Relaxed point defects in MgSbF5 (P21/c)

Each is one defect in a periodic cell, named by the atoms that it adds and removes. Nearby atoms may have rearranged, and its site needn't be the most stable one. Unless it was free, the lattice is the bulk crystal's, which may come from another functional.

F in place of one Sb atom (F61Mg12Sb11, charge -2), loosely relaxed in r2SCAN:
84
Lattice="-7.0942 0 -6.8084 0 -9.9672 0 -9.6293 0 7.0354" pbc="T T T"
F -6.775 -0.535 -5.567
F -9.598 -6.017 -4.779
Mg -8.249 -4.59 -4.814
Sb -5.355 -7.164 -4.59
F -7.064 -2.899 -4.574
Mg -8.294 -9.634 -4.533
F -6.59 -5.553 -4.5
F -4.192 -8.892 -3.665
F -6.986 -8.434 -3.675
F -5.293 -1.533 -3.728
F -9.894 -8.89 -3.583
F -8.886 -4.184 -3.07
F -8.522 -0.878 -3.092
F -11.315 -1.491 -2.759
F -10.932 -6.721 -2.729
F -5.109 -6.593 -2.68
F -8.278 -6.663 -2.337
F -4.188 -3.489 -2.348
F -11.369 -4.201 -2.162
Mg -4.376 -0.391 -2.19
Sb -12.804 -2.817 -2.033
Mg -9.953 -0.241 -1.974
Mg -9.707 -5.397 -1.853
F -2.468 -5.016 -1.839
F -6.037 -9.761 -1.475
Mg -4.469 -5.093 -1.286
Sb -7.045 -7.886 -1.184
F -11.437 -9.16 -1.12
F -3.219 -9.122 -1.134
Sb -1.81 -7.636 -1.115
F -14.344 -9.15 -0.96
F -8.712 -8.96 -1.032
Sb -12.934 -7.665 -0.983
F -9.634 -1.644 -0.591
F -4.022 -1.599 -0.579
F -6.248 -5.613 -0.476
F -15.245 -1.601 -0.439
F -3.643 -6.629 -0.332
F -0.535 -6.022 -0.186
F -14.653 -6.526 -0.131
F -9.305 -6.001 -0.079
F -12.042 -5.97 0.039
F -4.861 -3.826 0.35
F -15.95 -3.685 0.383
F -11.199 -3.397 0.432
F -7.82 -3.352 0.516
F -2.183 -3.486 0.745
F -1.586 -8.234 0.803
F -12.785 -8.316 0.923
F -7.009 -8.265 0.94
F -2.341 -0.761 1.123
Mg -6.534 -4.624 1.204
Sb -9.485 -2.243 1.285
Sb -3.804 -2.133 1.322
F -13.692 -0.892 1.302
F -8.068 -0.79 1.277
F -10.837 -0.64 1.449
Mg -12.127 -4.707 1.508
F -13.828 -3.399 1.516
Sb -15.241 -2.094 1.455
F -5.224 -0.568 1.488
Sb -4.048 -7.391 2.185
F -5.279 -5.79 2.173
F -7.916 -5.571 2.227
Mg -12.258 -9.672 2.349
Mg -6.801 -9.735 2.326
Sb -9.339 -7.071 2.252
F -13.421 -5.858 2.395
F -10.653 -5.6 2.405
F -6.023 -3.291 2.865
F -11.715 -3.381 2.973
F -11.079 -8.257 3.05
F -5.632 -8.451 3.245
F -8.341 -8.993 3.317
F -7.017 -1.094 3.869
F -12.438 -0.964 3.864
F -9.097 -6.638 4.234
F -9.867 -1.522 4.181
F -9.813 -4.064 4.68
Sb -11.561 -3.019 4.886
Mg -8.608 -0.23 4.854
F -7.075 -4.421 5.023
Mg -8.719 -5.243 5.738
F -9.997 -9.144 5.763

F in place of one Sb atom (F61Mg12Sb11, charge -4), loosely relaxed in r2SCAN:
84
Lattice="-7.0942 0 -6.8084 0 -9.9672 0 -9.6293 0 7.0354" pbc="T T T"
F -7.623 -1.9 -6.043
Mg -8.18 -4.65 -5.545
Sb -5.688 -1.882 -5.46
F -6.384 -9.931 -5.418
F -9.487 -5.942 -4.682
Mg -8.126 -9.611 -4.494
Sb -5.468 -7.017 -4.513
F -9.054 -3.3 -4.474
F -6.782 -5.465 -4.356
F -7.094 -8.113 -3.671
F -4.206 -8.631 -3.597
F -9.691 -8.777 -3.421
F -5.594 -1.164 -3.322
F -11.012 -1.533 -3.082
F -8.301 -0.791 -3.001
F -10.806 -6.757 -2.564
F -5.192 -6.422 -2.61
F -2.602 -5.251 -2.275
F -4.307 -3.609 -2.234
F -11.416 -4.237 -2.077
Mg -9.875 -0.368 -1.983
Mg -4.498 -0.288 -2.032
F -8.438 -5.417 -1.908
Sb -12.877 -2.883 -1.872
F -11.529 -9.43 -1.187
F -5.918 -9.19 -1.208
Sb -1.794 -7.785 -1.126
Mg -10.126 -5.423 -1.138
Mg -4.532 -5.205 -1.125
F -3.227 -9.167 -0.973
Sb -12.939 -7.858 -1.022
Sb -7.46 -7.665 -0.997
F -14.387 -9.22 -0.806
F -8.818 -9.188 -0.824
F -15.165 -1.691 -0.523
F -9.732 -1.734 -0.529
F -3.959 -1.595 -0.537
F -3.524 -6.647 -0.292
F -14.553 -6.547 -0.289
F -0.602 -6.145 -0.152
F -11.758 -6.171 -0.128
F -6.259 -6.026 -0.109
F -2.389 -4.01 -0.117
F -9.159 -6.785 0.025
F -12.977 -3.652 0.171
F -5.08 -4.016 0.332
F -10.359 -4.228 0.389
F -16.093 -4.134 0.512
F -1.513 -8.302 0.806
F -12.689 -8.267 0.926
F -7.793 -3.311 0.938
F -7.084 -8.273 0.953
Mg -12.01 -4.824 1.34
F -13.559 -0.772 1.377
F -8.128 -0.74 1.389
Mg -6.518 -4.676 1.457
Sb -3.751 -2.167 1.508
Sb -9.536 -2.14 1.465
F -5.28 -0.708 1.52
F -2.598 -0.556 1.478
F -10.81 -0.451 1.495
F -13.547 -5.632 2.243
Sb -3.86 -7.347 2.321
F -7.947 -5.758 2.305
Mg -6.731 -9.745 2.35
Mg -12.367 -9.643 2.417
F -10.745 -5.841 2.448
F -5.225 -5.841 2.408
Sb -9.374 -7.29 2.459
F -11.937 -3.47 2.764
F -5.972 -3.357 2.934
F -5.501 -8.511 3.208
F -11.115 -8.36 3.258
F -8.15 -8.907 3.504
F -9.528 -1.428 3.683
F -6.904 -1.018 3.871
F -12.559 -0.816 3.948
F -9.16 -6.701 4.39
F -9.926 -4.167 4.704
Sb -11.834 -3.278 4.827
F -7.199 -4.33 4.892
Mg -8.515 -0.363 4.898
F -10.024 -9.347 5.715
Mg -8.743 -5.248 5.786

F in place of one Sb atom (F61Mg12Sb11, charge -3, atomic moments summing to 0.9 μB), loosely relaxed in r2SCAN:
84
Lattice="-7.0942 0 -6.8084 0 -9.9672 0 -9.6293 0 7.0354" pbc="T T T"
F -6.723 -0.5 -5.558
F -9.555 -5.985 -4.724
Sb -5.36 -7.112 -4.596
Mg -8.296 -4.467 -4.57
Mg -8.23 -9.673 -4.545
F -7.199 -2.855 -4.544
F -6.693 -5.577 -4.408
F -4.182 -8.817 -3.663
F -7.003 -8.364 -3.671
F -9.852 -8.881 -3.577
F -5.324 -1.408 -3.612
F -8.508 -0.86 -3.061
F -8.981 -4.189 -2.821
F -11.32 -1.485 -2.759
F -10.941 -6.716 -2.691
F -5.058 -6.533 -2.689
F -4.181 -3.526 -2.4
F -8.389 -6.648 -2.207
F -11.49 -4.217 -2.162
Mg -4.42 -0.371 -2.2
Sb -12.898 -2.796 -2.033
Mg -9.958 -0.237 -1.974
F -2.463 -5.003 -1.784
Mg -9.865 -5.387 -1.614
F -6.073 -9.76 -1.426
Mg -4.462 -5.09 -1.268
Sb -7.077 -7.877 -1.166
F -11.447 -9.17 -1.128
F -3.302 -9.144 -1.089
Sb -1.835 -7.671 -1.145
F -14.364 -9.163 -0.951
F -8.724 -8.964 -0.991
Sb -12.955 -7.683 -1.021
F -9.609 -1.619 -0.584
F -4.022 -1.624 -0.591
F -6.259 -5.622 -0.465
F -15.306 -1.645 -0.483
F -3.66 -6.608 -0.278
F -0.479 -6.261 -0.29
F -14.581 -6.484 -0.175
F -11.897 -5.979 -0.093
F -9.255 -6.104 0.083
F -4.883 -3.826 0.326
F -16.018 -3.893 0.399
F -10.747 -3.651 0.39
F -7.8 -3.364 0.487
F -1.646 -8.27 0.783
F -2.258 -3.514 0.848
F -13.481 -3.406 0.846
F -12.766 -8.249 0.903
F -7.011 -8.212 0.943
F -2.331 -0.801 1.148
Mg -6.523 -4.629 1.221
F -7.962 -0.776 1.192
Sb -9.403 -2.217 1.289
Sb -3.839 -2.12 1.326
F -13.629 -0.809 1.332
Mg -12.095 -4.69 1.379
F -10.828 -0.653 1.444
Sb -15.164 -2.144 1.489
F -5.191 -0.484 1.47
Sb -3.985 -7.363 2.213
F -5.247 -5.769 2.175
Mg -12.277 -9.676 2.325
Mg -6.788 -9.706 2.317
Sb -9.333 -7.067 2.253
F -13.476 -5.736 2.309
F -7.913 -5.545 2.258
F -10.716 -5.655 2.4
F -6.058 -3.264 2.831
F -11.748 -3.367 2.906
F -11.08 -8.288 3.03
F -5.628 -8.441 3.241
F -8.342 -9.047 3.33
F -7.04 -1.108 3.833
F -12.433 -0.929 3.891
F -9.1 -6.638 4.243
F -9.899 -1.54 4.166
F -9.847 -4.087 4.613
Sb -11.567 -3.014 4.831
F -7.15 -4.383 4.909
Mg -8.627 -0.274 4.886
F -10.038 -9.166 5.74
Mg -8.737 -5.226 5.746

Mg in place of one F atom (F59Mg13Sb12, charge +1), loosely relaxed in r2SCAN:
84
Lattice="-7.0942 0 -6.8084 0 -9.9672 0 -9.6293 0 7.0354" pbc="T T T"
F -7.274 -1.189 -5.821
Mg -8.097 -4.651 -5.059
Mg -8.167 -9.899 -4.67
Sb -5.405 -7.223 -4.57
F -9.725 -5.489 -4.6
F -7.081 -6.081 -4.268
F -6.754 -8.739 -3.909
F -7.531 -3.331 -3.819
F -4.076 -8.686 -3.625
F -9.566 -8.849 -3.516
F -5.543 -1.365 -3.075
F -8.571 -1.095 -3.121
F -11.287 -1.481 -3.04
F -10.68 -6.758 -2.552
F -5.194 -6.684 -2.65
F -11.391 -4.092 -2.278
F -3.124 -4.806 -2.17
F -5.83 -4.07 -2.057
Sb -12.853 -2.698 -2.128
Mg -10.025 -0.284 -2.052
Mg -4.467 -0.071 -2.131
F -8.651 -4.382 -1.85
Sb -7.408 -2.804 -1.835
F -11.553 -9.352 -1.193
F -5.918 -9.2 -1.204
Sb -1.675 -7.869 -1.172
Mg -4.656 -5.417 -1.158
Mg -10.29 -5.304 -1.195
Sb -13.041 -7.889 -1.085
Sb -7.442 -7.748 -1.103
F -3.123 -9.143 -1.025
F -14.377 -9.362 -0.851
F -8.765 -9.232 -0.945
F -9.635 -1.755 -0.679
F -4.09 -1.726 -0.746
F -3.334 -6.682 -0.397
F -14.717 -6.657 -0.34
F -9.077 -6.605 -0.297
F -11.898 -6.111 -0.216
F -6.222 -6.09 -0.158
F -10.505 -4.137 0.327
F -7.37 -3.477 0.297
F -4.743 -4.166 0.397
F -1.846 -3.312 0.547
F -16.294 -4.53 0.612
F -1.264 -8.214 0.735
F -7.12 -8.219 0.825
F -13.12 -3.373 0.801
F -12.744 -8.304 0.865
Sb -3.891 -2.146 1.237
F -5.44 -0.859 1.23
F -2.752 -0.507 1.226
Mg -12.014 -4.88 1.334
F -11.009 -0.835 1.318
F -8.184 -0.602 1.263
Mg -6.425 -4.779 1.398
Sb -9.469 -2.107 1.427
F -13.698 -0.914 1.703
Mg -6.708 -9.687 2.191
F -8.066 -5.53 2.192
Mg -12.262 -9.625 2.289
Sb -3.783 -7.281 2.338
F -13.667 -5.516 2.261
Sb -14.396 -2.674 2.344
Sb -9.319 -7.208 2.375
F -10.907 -5.998 2.443
F -5.345 -6.004 2.474
F -11.248 -3.503 2.703
F -6.024 -3.28 2.767
F -5.289 -8.616 3.007
F -10.927 -8.476 3.171
F -8.044 -8.798 3.424
F -9.626 -1.315 3.422
F -6.898 -1.031 3.68
F -12.424 -0.688 3.952
F -9.173 -6.579 4.288
Sb -12.195 -2.888 4.372
Mg -8.506 -0.345 4.708
F -7.001 -4.375 4.882
F -9.93 -3.928 5.17
F -10.1 -9.49 5.603
Mg -8.559 -5.19 5.593
F -8.335 -1.9 5.826
Mg -9.804 -2.645 6.742

Mg in place of one F atom (F59Mg13Sb12, charge +3), loosely relaxed in r2SCAN:
84
Lattice="-7.0942 0 -6.8084 0 -9.9672 0 -9.6293 0 7.0354" pbc="T T T"
F -6.618 -0.524 -5.371
Mg -8.161 -9.616 -4.587
Sb -5.293 -7.23 -4.575
F -6.681 -5.566 -4.553
F -9.172 -5.557 -4.358
F -9.82 -8.968 -3.56
F -4.193 -8.875 -3.616
F -7.123 -8.198 -3.634
Mg -7.767 -5.081 -3.047
F -8.256 -3.203 -2.968
F -5.576 -1.625 -2.897
F -11.242 -1.476 -2.87
F -8.193 -0.747 -2.8
F -5.187 -6.613 -2.628
F -10.786 -6.801 -2.509
F -11.353 -4.122 -2.42
F -3.336 -4.104 -2.24
F -6.23 -4.181 -2.077
Sb -12.853 -2.757 -2.14
Mg -4.315 -0.262 -2.079
Mg -10.076 -0.194 -1.94
Sb -7.103 -2.201 -1.663
F -8.664 -5.645 -1.462
F -6.044 -9.571 -1.302
Sb -1.726 -7.863 -1.211
Mg -10.509 -5.281 -1.19
Mg -4.575 -5.146 -1.186
F -11.616 -9.369 -1.055
Sb -7.141 -7.903 -1.018
Sb -13.046 -7.824 -0.966
F -8.857 -8.952 -0.889
F -3.421 -8.964 -0.919
F -14.542 -9.154 -0.826
F -9.497 -1.747 -0.678
F -3.957 -1.661 -0.663
F -15.278 -1.771 -0.555
F -2.944 -6.016 -0.262
F -14.46 -6.447 -0.172
F -5.911 -6.146 -0.079
F -11.748 -6.166 -0.018
F -16.338 -4.07 0.29
F -10.712 -3.945 0.259
F -5.012 -3.871 0.287
F -7.745 -3.549 0.357
F -2.206 -3.438 0.406
F -1.541 -8.276 0.746
Mg -1.273 -5.086 0.705
F -13.518 -3.578 0.73
F -6.948 -8.4 0.895
F -12.833 -8.322 0.967
F -7.934 -0.926 1.233
Sb -15.1 -2.299 1.339
Sb -9.412 -2.303 1.303
Sb -3.76 -2.208 1.278
F -2.277 -0.847 1.266
Mg -6.481 -4.738 1.366
F -13.591 -0.999 1.397
F -10.75 -0.754 1.391
F -5.158 -0.655 1.37
Mg -12.115 -4.759 1.495
F -8.024 -5.73 2.004
Mg -12.263 -9.782 2.257
Mg -6.672 -9.829 2.292
Sb -9.405 -7.285 2.329
Sb -3.922 -7.286 2.395
F -13.463 -5.833 2.422
F -10.754 -5.82 2.457
F -5.287 -5.821 2.509
F -6.087 -3.196 2.741
F -11.622 -3.24 2.802
F -11.006 -8.477 3.092
F -5.41 -8.48 3.071
F -8.249 -9.034 3.274
F -9.647 -1.662 3.875
F -6.909 -1.036 3.882
F -12.449 -0.932 3.897
F -9.023 -6.789 4.206
F -10.135 -4.404 4.67
Sb -11.336 -2.796 4.735
F -7.159 -4.339 4.766
Mg -8.559 -0.327 4.841
Mg -8.617 -5.281 5.615
F -10.175 -9.506 5.673
F -9.957 -6.403 6.666

Mg in place of one F atom (F59Mg13Sb12, charge -1), loosely relaxed in r2SCAN:
84
Lattice="-7.0942 0 -6.8084 0 -9.9672 0 -9.6293 0 7.0354" pbc="T T T"
F -7.117 -0.463 -5.653
Mg -8.043 -4.687 -5.172
F -9.59 -5.62 -4.59
Mg -8.332 -9.612 -4.518
Sb -5.376 -7.259 -4.519
F -6.66 -5.701 -4.272
F -7.658 -3.392 -3.754
F -4.231 -8.903 -3.604
F -7.054 -8.414 -3.636
F -9.802 -8.832 -3.441
F -8.676 -1.044 -3.181
F -5.573 -1.544 -3.083
F -11.371 -1.516 -2.918
F -10.751 -6.717 -2.567
F -5.039 -6.71 -2.606
F -11.301 -4.061 -2.095
Sb -12.892 -2.816 -2.109
Mg -4.388 -0.316 -2.097
F -5.879 -4.097 -2.002
Mg -10.053 -0.348 -1.984
F -2.954 -4.449 -1.941
F -8.598 -4.508 -1.77
Sb -7.438 -2.856 -1.799
F -5.845 -9.357 -1.198
F -3.058 -9.086 -1.151
Mg -4.517 -5.267 -1.185
F -8.597 -9.361 -1.059
F -11.486 -9.345 -1.124
Sb -7.306 -7.835 -1.08
Sb -1.661 -7.708 -1.141
Mg -10.221 -5.414 -1.127
Sb -12.984 -7.879 -1.044
F -14.303 -9.369 -0.887
F -9.83 -1.841 -0.673
F -4.061 -1.73 -0.668
F -9.078 -6.844 -0.394
F -3.346 -6.62 -0.38
F -14.63 -6.792 -0.266
F -11.878 -6.102 -0.143
F -6.053 -6.081 -0.098
F -0.185 -5.333 -0.01
Mg -0.165 -1.983 0.1
F -7.318 -3.505 0.269
F -14.054 -4.223 0.354
F -4.682 -4.088 0.451
F -10.153 -4.53 0.552
F -7.101 -8.307 0.849
F -1.413 -8.073 0.813
F -1.651 -3.074 0.754
F -11.873 -2.849 0.783
F -12.745 -8.339 0.906
F -2.716 -0.446 1.192
Mg -12.159 -4.758 1.311
Sb -3.834 -2.123 1.281
F -8.237 -0.831 1.289
F -5.4 -0.835 1.309
Mg -6.409 -4.77 1.383
Sb -9.863 -2.258 1.41
F -10.904 -0.521 1.379
F -13.746 -0.973 1.557
Sb -14.553 -2.751 2.138
Mg -6.852 -9.793 2.177
F -8.015 -5.605 2.162
Sb -3.894 -7.267 2.33
F -13.468 -5.895 2.328
Mg -12.366 -9.702 2.358
Sb -9.477 -7.06 2.452
F -5.327 -5.888 2.539
F -10.922 -5.68 2.686
F -5.931 -3.265 2.737
F -5.431 -8.574 2.996
F -8.172 -8.819 3.338
F -11.148 -8.341 3.276
F -9.707 -1.245 3.604
F -6.93 -1.031 3.731
F -12.462 -0.915 3.917
F -9.085 -6.624 4.348
Sb -11.152 -2.87 4.401
F -6.813 -4.65 4.64
F -9.406 -4.021 4.686
Mg -8.502 -0.252 4.72
F -10.019 -9.325 5.677
Mg -8.3 -5.144 5.801
F -8.412 -1.77 5.889

Mg in place of one F atom (F59Mg13Sb12, charge +2, atomic moments summing to 0.5 μB), loosely relaxed in r2SCAN:
84
Lattice="-7.0942 0 -6.8084 0 -9.9672 0 -9.6293 0 7.0354" pbc="T T T"
F -6.619 -0.491 -5.37
Mg -8.182 -9.586 -4.618
F -6.631 -5.632 -4.589
Sb -5.288 -7.271 -4.539
F -9.144 -5.604 -4.387
F -7.134 -8.175 -3.685
F -4.211 -8.976 -3.593
F -9.828 -8.95 -3.56
F -7.831 -3.143 -3.576
Mg -7.72 -5.023 -3.12
F -5.46 -1.807 -3.037
F -8.248 -0.784 -2.906
F -11.252 -1.454 -2.826
F -5.115 -6.677 -2.615
F -10.727 -6.766 -2.489
F -11.41 -4.087 -2.423
F -3.286 -4.137 -2.187
F -6.152 -4.339 -2.11
Sb -12.871 -2.714 -2.108
Mg -4.36 -0.343 -2.05
Sb -7.072 -2.166 -1.869
Mg -10.053 -0.178 -1.909
F -8.754 -5.054 -1.559
F -6.167 -0.311 -1.291
Sb -1.814 -7.868 -1.233
Mg -10.551 -5.211 -1.184
Mg -4.589 -5.152 -1.174
F -11.601 -9.344 -1.05
F -8.787 -9.071 -0.89
F -3.486 -9.009 -0.91
Sb -13.041 -7.816 -0.949
Sb -7.171 -7.786 -0.905
F -14.527 -9.163 -0.801
F -9.535 -1.741 -0.662
F -15.3 -1.753 -0.57
F -3.91 -1.725 -0.648
F -14.494 -6.465 -0.184
F -2.972 -6.036 -0.247
F -11.776 -6.146 -0.026
F -5.888 -6.131 -0.004
F -16.372 -4.109 0.257
F -10.795 -3.907 0.271
F -4.997 -3.87 0.334
F -2.217 -3.458 0.432
F -7.737 -3.471 0.58
F -1.605 -8.264 0.728
Mg -1.279 -5.098 0.688
F -13.538 -3.581 0.732
F -12.809 -8.329 0.975
F -7.016 -8.319 1.033
F -2.276 -0.837 1.234
Sb -15.134 -2.299 1.334
Sb -9.397 -2.285 1.292
Sb -3.749 -2.215 1.292
F -7.959 -0.887 1.276
Mg -6.476 -4.721 1.418
F -13.602 -1.017 1.42
F -10.762 -0.696 1.403
F -5.132 -0.644 1.405
Mg -12.132 -4.738 1.519
F -7.993 -5.762 2.068
Mg -12.267 -9.797 2.291
Mg -6.668 -9.806 2.293
Sb -9.396 -7.293 2.318
Sb -3.921 -7.269 2.42
F -13.459 -5.837 2.415
F -10.724 -5.797 2.409
F -5.287 -5.802 2.577
F -11.652 -3.232 2.833
F -6.089 -3.152 2.779
F -11.028 -8.456 3.104
F -5.393 -8.475 3.118
F -8.25 -9.009 3.311
F -9.656 -1.629 3.905
F -12.424 -0.956 3.946
F -6.908 -0.997 3.901
F -9.057 -6.791 4.204
F -10.097 -4.387 4.615
F -7.17 -4.319 4.791
Sb -11.319 -2.79 4.759
Mg -8.573 -0.294 4.853
Mg -8.633 -5.302 5.59
F -10.186 -9.462 5.685
F -10.011 -6.426 6.613

Mg in place of one Sb atom (F60Mg13Sb11, charge -1), loosely relaxed in r2SCAN:
84
Lattice="-7.0942 0 -6.8084 0 -9.9672 0 -9.6293 0 7.0354" pbc="T T T"
Mg -8.015 -4.721 -5.58
F -6.661 -0.636 -5.463
F -9.524 -5.623 -4.688
Sb -5.361 -7.218 -4.558
Mg -8.174 -9.812 -4.53
F -6.766 -5.792 -4.481
F -7.581 -3.197 -4.483
F -6.991 -8.437 -3.757
F -4.171 -8.929 -3.608
F -9.731 -9.024 -3.536
F -8.452 -1.13 -2.969
F -5.831 -1.502 -2.874
F -11.277 -1.568 -2.808
F -5.104 -6.68 -2.654
F -10.559 -6.689 -2.569
Mg -7.349 -2.834 -2.628
F -3.168 -4.347 -2.152
F -11.542 -4.215 -2.191
F -6.003 -4.062 -2.113
Sb -12.917 -2.768 -2.074
Mg -4.552 -0.315 -2.08
F -8.781 -4.012 -2.02
Mg -9.989 -0.325 -1.968
Mg -4.725 -5.154 -1.263
F -5.949 -9.254 -1.169
Mg -10.108 -5.109 -1.201
F -11.507 -9.323 -1.148
Sb -1.849 -7.769 -1.132
Sb -7.347 -7.704 -1.059
F -3.228 -9.222 -1.03
Sb -12.878 -7.742 -0.995
F -14.307 -9.166 -0.9
F -8.78 -9.122 -0.936
F -4.044 -1.754 -0.657
F -9.601 -1.708 -0.555
F -15.235 -1.719 -0.506
F -3.476 -6.511 -0.4
F -14.546 -6.537 -0.265
F -8.955 -6.432 -0.311
F -0.61 -6.055 -0.264
F -11.696 -6.016 -0.09
F -6.181 -6.023 -0.115
F -2.215 -3.522 0.319
F -16.064 -4.002 0.366
F -4.918 -3.977 0.397
F -10.516 -3.931 0.404
F -13.301 -3.474 0.602
F -7.696 -3.391 0.569
F -1.564 -8.256 0.785
F -12.648 -8.243 0.931
F -7.107 -8.212 0.876
F -2.303 -0.858 1.131
Sb -3.737 -2.278 1.245
F -7.932 -0.772 1.217
Sb -9.314 -2.235 1.332
F -13.554 -0.819 1.313
Mg -12.069 -4.735 1.44
Mg -6.505 -4.716 1.394
Sb -14.994 -2.253 1.432
F -5.14 -0.694 1.436
F -10.76 -0.662 1.503
F -8.011 -5.657 2.241
Mg -12.27 -9.737 2.343
Mg -6.648 -9.712 2.258
Sb -3.787 -7.197 2.332
F -13.57 -5.683 2.285
Sb -9.407 -7.233 2.383
F -10.815 -5.803 2.511
F -5.231 -5.806 2.457
F -11.655 -3.257 2.841
F -6.07 -3.244 2.801
F -5.432 -8.43 3.109
F -11.029 -8.445 3.181
F -8.207 -8.928 3.335
F -6.989 -1.021 3.804
F -12.615 -1.057 3.878
F -9.761 -1.518 4.046
F -9.144 -6.733 4.306
F -9.986 -4.206 4.643
F -7.209 -4.351 4.823
Sb -11.414 -2.785 4.776
Mg -8.525 -0.25 4.897
F -10.013 -9.279 5.746
Mg -8.695 -5.276 5.677

Sb in place of one F atom (F59Mg12Sb13, charge +2), loosely relaxed in r2SCAN:
84
Lattice="-7.0942 0 -6.8084 0 -9.9672 0 -9.6293 0 7.0354" pbc="T T T"
Mg -8.104 -4.833 -5.712
F -6.676 -0.613 -5.458
Mg -8.167 -9.652 -4.655
F -9.538 -5.629 -4.616
Sb -5.377 -7.218 -4.526
F -6.834 -5.752 -4.426
F -7.928 -3.435 -4.246
F -7.006 -8.405 -3.689
F -9.737 -8.954 -3.57
F -4.116 -8.867 -3.626
F -11.211 -1.513 -2.905
F -8.352 -0.866 -2.852
F -5.719 -1.387 -2.748
F -10.712 -6.777 -2.558
F -5.142 -6.734 -2.589
F -5.852 -4.259 -2.405
Sb -7.823 -4.166 -2.407
F -11.219 -4.132 -2.312
F -3.164 -4.232 -2.18
Sb -12.801 -2.781 -2.115
Mg -4.341 -0.153 -2.078
Mg -10.152 -0.154 -2
F -5.884 -9.153 -1.257
Sb -7.189 -1.643 -1.326
Sb -1.722 -7.806 -1.192
Mg -4.557 -5.259 -1.249
F -11.666 -9.376 -1.099
Sb -7.38 -7.706 -1.061
Mg -10.55 -5.442 -1.067
Sb -13.121 -7.829 -0.987
F -8.824 -9.144 -0.907
F -3.199 -9.131 -0.909
F -14.515 -9.226 -0.78
F -3.984 -1.695 -0.702
F -9.475 -1.747 -0.628
F -15.248 -1.797 -0.55
F -3.305 -6.468 -0.411
F -9.075 -6.416 -0.316
F -0.575 -6.08 -0.336
F -14.644 -6.569 -0.211
F -6.2 -5.984 -0.208
F -12.023 -6.052 -0.033
F -4.973 -3.932 0.235
F -10.676 -4.001 0.328
F -2.195 -3.514 0.253
F -16.135 -4.006 0.414
F -7.663 -3.514 0.366
F -1.416 -8.229 0.748
F -13.398 -3.478 0.667
F -7.086 -8.257 0.841
F -12.785 -8.277 0.93
Sb -3.75 -2.27 1.209
F -2.333 -0.84 1.22
F -13.562 -0.869 1.287
F -5.259 -0.806 1.342
Mg -6.487 -4.723 1.387
Sb -15 -2.264 1.384
Sb -9.485 -2.302 1.443
F -8.081 -0.852 1.397
F -10.846 -0.835 1.387
Mg -12.166 -4.75 1.523
F -8.029 -5.578 2.213
Mg -6.666 -9.763 2.282
Mg -12.281 -9.727 2.273
Sb -3.834 -7.245 2.298
Sb -9.358 -7.216 2.39
F -5.255 -5.832 2.415
F -13.627 -5.663 2.424
F -10.82 -5.838 2.466
F -6.007 -3.263 2.773
F -11.615 -3.239 2.822
F -10.965 -8.506 3.067
F -5.384 -8.507 3.054
F -8.142 -8.964 3.38
F -9.649 -1.589 3.772
F -6.888 -1.08 3.874
F -12.543 -0.997 3.853
F -9.094 -6.725 4.305
F -9.974 -4.202 4.637
F -7.098 -4.362 4.844
Sb -11.368 -2.762 4.775
Mg -8.54 -0.335 4.841
F -10.124 -9.497 5.655
Mg -8.654 -5.231 5.663

Sb in place of one F atom (F59Mg12Sb13, charge +4), loosely relaxed in r2SCAN:
84
Lattice="-7.0942 0 -6.8084 0 -9.9672 0 -9.6293 0 7.0354" pbc="T T T"
F -6.59 -0.403 -5.376
Mg -8.188 -9.545 -4.655
Sb -5.241 -7.328 -4.654
F -6.57 -5.133 -4.617
F -9.035 -5.367 -4.457
F -7.246 -8.051 -3.773
F -4.278 -8.809 -3.615
F -9.862 -9.026 -3.525
F -8.097 -3.247 -3.06
Sb -7.563 -5.187 -2.956
F -5.56 -1.543 -2.956
F -11.229 -1.523 -2.844
F -8.179 -0.736 -2.835
F -5.373 -6.543 -2.742
F -10.606 -6.746 -2.548
F -11.305 -4.202 -2.3
F -5.994 -4.111 -2.172
F -3.262 -4.142 -2.24
Sb -12.824 -2.813 -2.107
Mg -4.316 -0.215 -2.063
Mg -10.171 -0.214 -1.883
Sb -7.012 -1.861 -1.613
F -6.185 -9.812 -1.266
Sb -1.733 -7.842 -1.255
Mg -4.534 -5.1 -1.138
F -11.69 -9.352 -1.017
F -3.494 -8.86 -0.961
Sb -13.107 -7.793 -0.959
Mg -10.51 -5.4 -1.022
Sb -7.375 -7.818 -0.912
F -14.592 -9.116 -0.83
F -8.924 -9.084 -0.784
F -9.43 -1.788 -0.716
F -4.066 -1.622 -0.663
F -15.251 -1.731 -0.57
F -8.908 -6.403 -0.453
F -14.518 -6.45 -0.159
F -6.078 -6.071 -0.172
F -2.981 -5.959 -0.238
F -11.869 -6.17 0.054
F -16.409 -3.976 0.175
F -10.722 -3.956 0.312
F -5.023 -3.871 0.328
F -7.791 -3.638 0.323
F -2.279 -3.321 0.336
Mg -1.34 -4.944 0.532
F -1.599 -8.258 0.694
F -13.586 -3.609 0.802
F -12.957 -8.331 0.997
F -7.011 -8.322 0.95
F -7.844 -0.997 1.17
F -2.278 -0.818 1.237
Sb -9.36 -2.369 1.275
Sb -15.136 -2.248 1.332
Sb -3.787 -2.137 1.278
F -10.702 -0.803 1.312
Mg -6.496 -4.735 1.393
F -13.581 -0.998 1.402
F -5.115 -0.52 1.403
Mg -12.153 -4.741 1.56
Mg -12.17 -9.829 2.189
F -7.987 -5.678 2.207
Mg -6.7 -9.838 2.311
Sb -3.933 -7.348 2.405
Sb -9.386 -7.236 2.367
F -10.707 -5.746 2.445
F -13.354 -6.013 2.475
F -5.253 -5.858 2.467
F -11.647 -3.175 2.776
F -6.041 -3.238 2.774
F -11.055 -8.448 3.048
F -5.419 -8.46 3.117
F -8.24 -9.056 3.288
F -9.653 -1.648 3.856
F -6.885 -1.061 3.895
F -12.456 -0.83 3.887
F -9.086 -6.814 4.286
F -10.119 -4.347 4.599
Sb -11.325 -2.743 4.701
F -7.128 -4.371 4.793
Mg -8.557 -0.33 4.825
F -10.198 -9.493 5.645
Mg -8.642 -5.256 5.592
F -9.998 -6.351 6.677
